Relaxed crystal structures

NiPtZn2 (Pmmm), relaxed in r2SCAN:
{"group": "Pmmm", "cell": {"a": 5.525, "b": 2.795, "c": 3.347}, "sites": [["Ni", "1a", 0, 0, 0], ["Pt", "1b", 0.5, 0, 0], ["Zn", "2l", 0.2335, 0.5, 0.5]]}

NiPdZn2 (P4/mmm), relaxed in r2SCAN:
{"group": "P4/mmm", "cell": {"a": 3.927, "c": 3.329}, "sites": [["Ni", "1a", 0, 0, 0], ["Pd", "1c", 0.5, 0.5, 0], ["Zn", "2e", 0, 0.5, 0.5]]}

NiPtZn2 (I4/mmm), relaxed in r2SCAN:
{"group": "I4/mmm", "cell": {"a": 3.891, "c": 6.853}, "sites": [["Ni", "2a", 0, 0, 0], ["Pt", "2b", 0, 0, 0.5], ["Zn", "4d", 0, 0.5, 0.25]]}

NiPdZn2 (I4/mmm), relaxed in r2SCAN:
{"group": "I4/mmm", "cell": {"a": 3.924, "c": 6.662}, "sites": [["Ni", "2a", 0, 0, 0], ["Pd", "2b", 0, 0, 0.5], ["Zn", "4d", 0, 0.5, 0.25]]}

Pt4Zn3Al (I4/mmm), relaxed in r2SCAN:
{"group": "I4/mmm", "cell": {"a": 5.679, "c": 7.035}, "sites": [["Al", "2a", 0, 0, 0], ["Zn", "2b", 0, 0, 0.5], ["Zn", "4c", 0, 0.5, 0], ["Pt", "8f", 0.25, 0.25, 0.25]]}

Pt3AuZn4 (I4/mmm), relaxed in r2SCAN:
{"group": "I4/mmm", "cell": {"a": 5.677, "c": 7.179}, "sites": [["Au", "2a", 0, 0, 0], ["Pt", "2b", 0, 0, 0.5], ["Pt", "4c", 0, 0.5, 0], ["Zn", "8f", 0.25, 0.25, 0.25]]}

ThZn2 (P6/mmm), relaxed in r2SCAN:
{"group": "P6/mmm", "cell": {"a": 4.52, "c": 3.633}, "sites": [["Th", "1a", 0, 0, 0], ["Zn", "2d", "1/3", "2/3", 0.5]]}

ThZn2 (P63/mmc), relaxed in r2SCAN:
{"group": "P6_3/mmc", "cell": {"a": 4.498, "c": 7.375}, "sites": [["Th", "2b", 0, 0, 0.25], ["Zn", "4f", "1/3", "2/3", 0.0295]]}

NiPdZn2 (P4/mmm), relaxed in r2SCAN:
{"group": "P4/mmm", "cell": {"a": 2.819, "c": 6.42}, "sites": [["Ni", "1a", 0, 0, 0], ["Pd", "1b", 0, 0, 0.5], ["Zn", "2h", 0.5, 0.5, 0.2318]]}

NiPdZn2 (Pmmm), relaxed in r2SCAN:
{"group": "Pmmm", "cell": {"a": 5.631, "b": 2.813, "c": 3.224}, "sites": [["Ni", "1a", 0, 0, 0], ["Pd", "1b", 0.5, 0, 0], ["Zn", "2l", 0.2326, 0.5, 0.5]]}
